Relaxed surfaces of Cu11S9 (R3m)

Miller indices refer to the conventional cell with roughly a = 3.8 Å, c = 77.6 Å. A slab's termination, or an adsorbate's site, needn't be the most stable one. Unless it was free, the lattice is the bulk crystal's, which may come from another functional.

A (0001) slab (11 Cu and 9 S atoms), relaxed in r2SCAN with the first 10 atoms held:
20
Lattice="3.789 0 0 -1.8945 3.2814 0 0 0 38.0983" pbc="T T F"
Cu 1.894 1.094 13.054
S 0 2.188 13.707
S 0 2.188 15.812
Cu 0 0 16.5
S 0 0 18.84
Cu 1.894 1.094 18.845
Cu 0 0 21.178
S 0 2.188 21.873
S 0 2.188 23.978
Cu 1.894 1.094 24.648
S 0 0 7.1
Cu 0 2.188 7.211
Cu 1.894 1.094 8.465
Cu 0 0 10.508
S 1.894 1.094 10.717
S 1.894 1.094 26.976
Cu 0 0 27.211
Cu 1.894 1.094 29.225
Cu 0 2.188 30.482
S 0 0 30.601

A (0001) slab (11 Cu and 9 S atoms), relaxed in r2SCAN with the first 11 atoms held:
20
Lattice="3.789 0 0 -1.8945 3.2814 0 0 0 38.0355" pbc="T T F"
Cu 0 0 12.861
S 0 2.188 12.856
Cu 0 2.188 15.194
S 1.894 1.094 15.889
S 1.894 1.094 17.994
Cu 0 0 18.664
S 0 0 20.953
Cu 0 2.188 21.479
Cu 0 0 23.284
S 0 2.188 24.159
Cu 1.894 1.094 25.044
Cu 0 0 7.455
S 1.894 1.094 7.658
S 1.894 1.094 9.83
Cu 0 2.188 10.556
S 1.894 1.094 27.321
Cu 0 0 27.517
Cu 0 2.188 28.811
Cu 1.894 1.094 30.896
S 0 2.188 31

A (11-20) slab (66 Cu and 54 S atoms), relaxed in r2SCAN with the first 40 atoms held:
120
Lattice="6.5627 0 0 2.1876 26.2475 0 0 0 23.6125" pbc="T T F"
Cu 4.375 2.32 10.859
S 6.563 3.015 10.859
S 6.563 5.12 10.859
Cu 2.188 5.79 10.859
S 2.188 8.079 10.859
Cu 4.375 8.605 10.859
Cu 2.188 10.41 10.859
S 4.375 11.285 10.859
Cu 6.563 12.171 10.859
S 6.563 14.46 10.859
Cu 2.188 14.584 10.859
Cu 4.375 15.868 10.859
Cu 6.563 17.962 10.859
S 4.375 18.092 10.859
Cu 4.375 20.444 10.859
S 2.188 21.096 10.859
S 2.188 23.202 10.859
Cu 6.563 23.89 10.859
Cu 4.375 26.234 10.859
S 6.563 26.229 10.859
Cu 1.094 2.32 12.753
S 3.281 3.015 12.753
S 3.281 5.12 12.753
Cu 5.469 5.79 12.753
S 5.469 8.079 12.753
Cu 1.094 8.605 12.753
Cu 5.469 10.41 12.753
S 1.094 11.285 12.753
Cu 3.281 12.171 12.753
S 3.281 14.46 12.753
Cu 5.469 14.584 12.753
Cu 7.657 15.868 12.753
Cu 3.281 17.962 12.753
S 7.657 18.092 12.753
Cu 7.657 20.444 12.753
S 5.469 21.096 12.753
S 5.469 23.202 12.753
Cu 3.281 23.89 12.753
S 3.281 26.229 12.753
Cu 7.657 26.234 12.753
S 6.446 14.325 6.488
S 6.802 26.193 6.64
S 4.359 18.038 6.666
S 2.185 8.063 6.777
S 4.34 10.941 6.974
Cu 5.507 16.206 7.031
S 6.61 2.975 7.124
S 6.535 5.032 7.081
S 2.169 21.061 7.148
S 2.256 23.12 7.124
Cu 6.064 12.308 7.33
Cu 4.193 8.693 7.444
Cu 4.621 2.018 7.535
Cu 4.154 20.11 7.54
Cu 6.853 24.115 7.53
Cu 1.887 6.021 7.581
Cu 1.641 14.508 7.687
Cu 2.189 10.106 7.752
Cu 5.024 26.204 7.836
Cu 6.106 18.422 7.933
Cu 6.09 10.063 8.238
Cu 5.562 14.333 8.686
Cu 3.577 12.111 8.776
Cu 3.627 17.831 8.77
Cu 7.492 26.199 8.833
Cu 5.509 5.729 8.935
Cu 1.178 8.126 8.852
S 1.067 11.564 8.927
Cu 1.099 2.29 8.977
S 3.274 2.997 8.993
S 3.309 5.107 9.003
S 3.351 14.389 8.99
Cu 7.628 20.372 8.997
S 5.49 21.086 9.004
S 5.463 23.212 8.988
Cu 3.28 23.893 8.96
S 3.2 26.215 8.997
S 5.514 8.009 9.064
S 7.936 18.083 9.053
Cu 7.086 16.073 9.305
Cu 3.804 16.073 14.307
S 2.233 8.009 14.549
Cu 4.381 2.29 14.635
S 6.556 2.997 14.62
S 6.59 5.107 14.61
S 6.633 14.389 14.623
S 4.655 18.083 14.56
Cu 4.346 20.372 14.615
S 2.208 21.086 14.608
S 2.182 23.212 14.624
S 6.481 26.215 14.615
Cu 2.227 5.729 14.677
S 4.349 11.564 14.686
Cu 6.561 23.893 14.652
Cu 4.459 8.126 14.76
Cu 6.859 12.111 14.836
Cu 6.908 17.831 14.842
Cu 4.21 26.199 14.78
Cu 2.281 14.333 14.926
Cu 2.809 10.063 15.375
Cu 2.825 18.422 15.679
Cu 8.306 26.204 15.777
Cu 5.471 10.106 15.861
Cu 4.922 14.508 15.925
Cu 5.168 6.021 16.032
Cu 1.339 2.018 16.077
Cu 7.435 20.11 16.073
Cu 3.571 24.115 16.082
Cu 0.912 8.693 16.169
Cu 2.783 12.308 16.283
S 3.329 2.975 16.488
S 3.253 5.032 16.531
S 5.451 21.061 16.464
S 5.537 23.12 16.489
S 1.059 10.941 16.639
Cu 2.225 16.206 16.582
S 5.467 8.063 16.835
S 7.64 18.038 16.947
S 3.521 26.193 16.972
S 3.165 14.325 17.124
